Relaxed structures from a DFT study of CH3CH2CH2CH adsorbed on Al/Ni-terminated NiAl(110)

They can include metastable forms and reference structures, such as a clean host or a free molecule. Learned potentials proposed many of the starting structures, and made any amorphous part.

A slab (Al32C4H8Ni32), relaxed in rev-vdW-DF2 with the first 32 atoms held:
76
Lattice="9.9787 0 0 -3.3262 9.408 0 0 0 25" pbc="T T F"
Ni 0 0 6
Al 2.495 0 6
Ni 4.989 0 6
Al 7.484 0 6
Al -0.832 2.352 6
Ni 1.663 2.352 6
Al 4.158 2.352 6
Ni 6.652 2.352 6
Ni -1.663 4.704 6
Al 0.832 4.704 6
Ni 3.326 4.704 6
Al 5.821 4.704 6
Al -2.495 7.056 6
Ni 0 7.056 6
Al 2.495 7.056 6
Ni 4.989 7.056 6
Al 0.832 1.176 8.037
Ni 3.326 1.176 8.037
Al 5.821 1.176 8.037
Ni 8.316 1.176 8.037
Ni 0 3.528 8.037
Al 2.495 3.528 8.037
Ni 4.989 3.528 8.037
Al 7.484 3.528 8.037
Al -0.832 5.88 8.037
Ni 1.663 5.88 8.037
Al 4.158 5.88 8.037
Ni 6.653 5.88 8.037
Ni -1.663 8.232 8.037
Al 0.832 8.232 8.037
Ni 3.326 8.232 8.037
Al 5.821 8.232 8.037
Ni 6.645 2.351 10.034
Ni -1.657 4.707 10.029
Al 0.837 4.708 10.039
Ni 3.333 4.7 10.024
Al 2.507 7.047 10.048
Ni 0.006 7.071 10.047
Ni 4.994 7.05 10.024
Ni 1.656 9.407 10.021
Al 4.159 9.404 10.036
Ni 0.018 0.025 10.068
Ni 1.643 2.329 10.062
Al 4.146 2.338 10.081
Al 9.135 2.358 10.055
Al 5.826 4.703 10.056
Al -2.483 7.072 10.081
Al -0.84 9.405 10.058
Ni 8.274 1.159 11.962
Ni 5.005 3.538 11.981
Ni 0.011 3.557 11.96
Ni 1.681 5.864 11.976
Ni 6.653 5.873 11.982
Ni 3.36 8.223 11.969
Ni 3.361 1.029 12.058
Al 2.516 3.522 12.113
Ni -1.626 8.195 12.066
Al 0.926 8.186 12.129
Al 5.813 8.217 12.121
Al 0.732 1.237 12.226
Al 5.816 1.168 12.15
Al 7.491 3.526 12.162
Al -0.823 5.864 12.152
Al 4.17 5.87 12.167
C 2.082 0.43 13.486
H -1.338 8.717 13.743
H 2.205 2.158 14.785
C 2.278 1.059 14.868
H 0.53 8.037 14.92
H 4.434 1.085 14.969
H 1.439 0.74 15.52
C 3.595 0.706 15.58
C 0.452 8.624 15.852
H -0.394 8.215 16.426
H 1.373 8.435 16.421
H 3.624 1.26 16.534

A slab (Al32C4H8Ni32), relaxed in rev-vdW-DF2 with the first 32 atoms held:
76
Lattice="9.9787 0 0 -3.3262 9.408 0 0 0 25" pbc="T T F"
Ni 0 0 6
Al 2.495 0 6
Ni 4.989 0 6
Al 7.484 0 6
Al -0.832 2.352 6
Ni 1.663 2.352 6
Al 4.158 2.352 6
Ni 6.652 2.352 6
Ni -1.663 4.704 6
Al 0.832 4.704 6
Ni 3.326 4.704 6
Al 5.821 4.704 6
Al -2.495 7.056 6
Ni 0 7.056 6
Al 2.495 7.056 6
Ni 4.989 7.056 6
Al 0.832 1.176 8.037
Ni 3.326 1.176 8.037
Al 5.821 1.176 8.037
Ni 8.316 1.176 8.037
Ni 0 3.528 8.037
Al 2.495 3.528 8.037
Ni 4.989 3.528 8.037
Al 7.484 3.528 8.037
Al -0.832 5.88 8.037
Ni 1.663 5.88 8.037
Al 4.158 5.88 8.037
Ni 6.653 5.88 8.037
Ni -1.663 8.232 8.037
Al 0.832 8.232 8.037
Ni 3.326 8.232 8.037
Al 5.821 8.232 8.037
Al 2.499 0.002 10.042
Ni 5.01 0.003 10.03
Al 7.492 0.005 10.045
Ni 9.972 0 10.02
Ni 1.66 2.34 10.02
Al 9.139 2.336 10.033
Ni 6.65 2.356 10.031
Al 5.822 4.699 10.05
Al 2.496 7.062 10.048
Ni 4.995 7.059 10.028
Al 4.156 2.357 10.055
Ni -1.639 4.705 10.071
Al 0.832 4.711 10.097
Ni 3.302 4.729 10.066
Al 7.484 7.048 10.053
Ni -0.018 7.053 10.065
Ni -0.023 3.423 11.946
Ni -1.674 8.253 11.927
Ni 3.349 1.151 11.978
Ni 8.324 1.161 11.981
Ni 5.004 3.515 11.981
Ni 1.752 5.909 12.043
Ni 6.653 5.857 11.976
Ni 3.373 8.257 11.96
Al 2.505 3.492 12.129
Al 4.2 5.872 12.145
Al 0.865 8.219 12.124
Al 0.848 1.151 12.17
Al 5.836 1.172 12.174
Al 7.489 3.507 12.181
Al 5.841 8.222 12.163
Al -0.858 5.848 12.271
C 0.568 6.464 13.586
H 0.311 7.517 13.907
H 0.938 4.663 14.714
H 3.109 5.834 14.828
C 0.949 5.753 14.885
H 2.444 8.239 14.863
C 2.296 6.156 15.506
H 0.156 5.961 15.632
C 2.433 7.647 15.794
H 3.373 7.865 16.322
H 2.424 5.582 16.439
H 1.601 8.013 16.418

A slab (Al32C4H8Ni32), relaxed in rev-vdW-DF2 with the first 32 atoms held:
76
Lattice="9.9787 0 0 -3.3262 9.408 0 0 0 25" pbc="T T F"
Ni 0 0 6
Al 2.495 0 6
Ni 4.989 0 6
Al 7.484 0 6
Al -0.832 2.352 6
Ni 1.663 2.352 6
Al 4.158 2.352 6
Ni 6.652 2.352 6
Ni -1.663 4.704 6
Al 0.832 4.704 6
Ni 3.326 4.704 6
Al 5.821 4.704 6
Al -2.495 7.056 6
Ni 0 7.056 6
Al 2.495 7.056 6
Ni 4.989 7.056 6
Al 0.832 1.176 8.037
Ni 3.326 1.176 8.037
Al 5.821 1.176 8.037
Ni 8.316 1.176 8.037
Ni 0 3.528 8.037
Al 2.495 3.528 8.037
Ni 4.989 3.528 8.037
Al 7.484 3.528 8.037
Al -0.832 5.88 8.037
Ni 1.663 5.88 8.037
Al 4.158 5.88 8.037
Ni 6.653 5.88 8.037
Ni -1.663 8.232 8.037
Al 0.832 8.232 8.037
Ni 3.326 8.232 8.037
Al 5.821 8.232 8.037
Ni 0.009 0.014 10.044
Ni 1.657 2.347 10.02
Al 4.16 2.347 10.036
Ni 3.319 4.701 10.033
Al -2.488 7.06 10.038
Ni 0.007 7.051 10.024
Ni 4.996 7.059 10.028
Al -0.818 9.399 10.048
Ni 1.668 9.401 10.023
Al 7.497 0.016 10.08
Al 9.14 2.349 10.057
Ni 6.675 2.379 10.075
Al 0.819 4.688 10.081
Al 5.809 4.71 10.056
Ni 8.294 4.681 10.062
Al 2.5 7.053 10.057
Ni 3.358 1.164 11.969
Ni 4.947 3.51 11.962
Ni 1.677 5.887 11.982
Ni 6.663 5.915 11.958
Ni -1.642 8.216 11.976
Ni 3.329 8.225 11.98
Al 0.924 1.127 12.138
Ni 8.369 1.134 12.067
Al 5.813 1.161 12.117
Ni 0.029 3.377 12.055
Al 2.489 3.519 12.146
Al -0.811 5.875 12.111
Al 7.38 3.603 12.239
Al 4.163 5.877 12.161
Al 0.846 8.221 12.166
Al 5.832 8.215 12.151
C 8.723 2.776 13.482
H 8.558 1.653 13.73
H -0.88 4.432 14.83
H 1.168 3.015 14.93
C -0.964 3.331 14.877
C 0.29 2.759 15.549
H 8.144 3.116 15.53
H 0.226 1.655 15.553
C 0.484 3.279 16.971
H 0.574 4.377 16.978
H 1.396 2.866 17.425
H -0.366 3.009 17.615

A slab (Al32C4H8Ni32), relaxed in rev-vdW-DF2 with the first 32 atoms held:
76
Lattice="9.9787 0 0 -3.3262 9.408 0 0 0 25" pbc="T T F"
Ni 0 0 6
Al 2.495 0 6
Ni 4.989 0 6
Al 7.484 0 6
Al -0.832 2.352 6
Ni 1.663 2.352 6
Al 4.158 2.352 6
Ni 6.652 2.352 6
Ni -1.663 4.704 6
Al 0.832 4.704 6
Ni 3.326 4.704 6
Al 5.821 4.704 6
Al -2.495 7.056 6
Ni 0 7.056 6
Al 2.495 7.056 6
Ni 4.989 7.056 6
Al 0.832 1.176 8.037
Ni 3.326 1.176 8.037
Al 5.821 1.176 8.037
Ni 8.316 1.176 8.037
Ni 0 3.528 8.037
Al 2.495 3.528 8.037
Ni 4.989 3.528 8.037
Al 7.484 3.528 8.037
Al -0.832 5.88 8.037
Ni 1.663 5.88 8.037
Al 4.158 5.88 8.037
Ni 6.653 5.88 8.037
Ni -1.663 8.232 8.037
Al 0.832 8.232 8.037
Ni 3.326 8.232 8.037
Al 5.821 8.232 8.037
Al 2.482 0.009 10.048
Ni 9.974 0.006 10.023
Al 4.152 2.348 10.039
Ni 6.646 2.349 10.028
Ni 1.657 2.357 10.024
Ni -1.656 4.706 10.034
Al -2.496 7.061 10.037
Ni 0.006 7.058 10.021
Ni 1.657 9.393 10.046
Al 9.142 2.354 10.056
Al 0.844 4.719 10.082
Ni 3.347 4.727 10.062
Al 5.833 4.698 10.055
Ni 4.971 7.03 10.069
Al 2.502 7.059 10.059
Al 4.147 9.393 10.08
Ni 3.308 1.192 11.976
Ni 8.315 1.184 11.982
Ni -0.015 3.518 11.981
Ni 4.978 3.499 11.96
Ni 6.694 5.897 11.962
Ni -1.696 8.242 11.97
Al 2.474 3.534 12.113
Ni 1.63 6.028 12.06
Al 5.83 8.247 12.12
Al 0.738 8.279 12.13
Ni 3.289 8.271 12.064
Al 0.82 1.186 12.166
Al 5.812 1.193 12.151
Al 7.478 3.531 12.162
Al 4.257 5.818 12.229
Al -0.827 5.889 12.151
C 2.909 6.631 13.487
H 3.015 7.754 13.738
H 2.75 4.914 14.794
C 2.705 6.014 14.873
H 1.193 8.488 14.937
H 0.548 6.049 14.989
H 3.556 6.314 15.518
C 1.403 6.404 15.593
C 1.262 7.898 15.868
H 0.351 8.112 16.444
H 2.124 8.282 16.436
H 1.365 5.851 16.547

A slab (Al32C4H8Ni32), relaxed in rev-vdW-DF2 with the first 32 atoms held:
76
Lattice="9.9787 0 0 -3.3262 9.408 0 0 0 25" pbc="T T F"
Ni 0 0 6
Al 2.495 0 6
Ni 4.989 0 6
Al 7.484 0 6
Al -0.832 2.352 6
Ni 1.663 2.352 6
Al 4.158 2.352 6
Ni 6.652 2.352 6
Ni -1.663 4.704 6
Al 0.832 4.704 6
Ni 3.326 4.704 6
Al 5.821 4.704 6
Al -2.495 7.056 6
Ni 0 7.056 6
Al 2.495 7.056 6
Ni 4.989 7.056 6
Al 0.832 1.176 8.037
Ni 3.326 1.176 8.037
Al 5.821 1.176 8.037
Ni 8.316 1.176 8.037
Ni 0 3.528 8.037
Al 2.495 3.528 8.037
Ni 4.989 3.528 8.037
Al 7.484 3.528 8.037
Al -0.832 5.88 8.037
Ni 1.663 5.88 8.037
Al 4.158 5.88 8.037
Ni 6.653 5.88 8.037
Ni -1.663 8.232 8.037
Al 0.832 8.232 8.037
Ni 3.326 8.232 8.037
Al 5.821 8.232 8.037
Al 2.482 0.008 10.049
Ni 9.975 0.006 10.023
Al 4.152 2.346 10.038
Ni 6.646 2.348 10.028
Ni 1.657 2.355 10.023
Ni -1.654 4.707 10.033
Al -2.495 7.061 10.037
Ni 0.007 7.059 10.021
Ni 1.655 9.392 10.045
Al 9.142 2.354 10.056
Al 0.844 4.719 10.082
Ni 3.347 4.726 10.06
Al 5.834 4.697 10.055
Ni 4.971 7.03 10.07
Al 2.502 7.058 10.059
Al 4.145 9.391 10.082
Ni 3.307 1.191 11.977
Ni 8.315 1.183 11.981
Ni -0.013 3.519 11.98
Ni 4.979 3.493 11.959
Ni 6.698 5.899 11.961
Ni -1.695 8.242 11.972
Al 2.476 3.532 12.11
Ni 1.629 6.029 12.06
Al 5.83 8.247 12.117
Al 0.739 8.28 12.139
Ni 3.278 8.271 12.072
Al 0.818 1.186 12.166
Al 5.812 1.192 12.152
Al 7.479 3.531 12.16
Al 4.263 5.809 12.22
Al -0.826 5.888 12.155
C 2.92 6.627 13.472
H 3.06 7.748 13.736
H 2.523 4.944 14.781
C 2.697 6.032 14.864
H 1.779 6.452 15.32
H 4.793 5.852 15.356
C 3.881 6.279 15.81
H 4.058 7.366 15.893
H 3.504 4.587 17.129
C 3.653 5.676 17.194
H 2.762 6.106 17.675
H 4.513 5.857 17.855
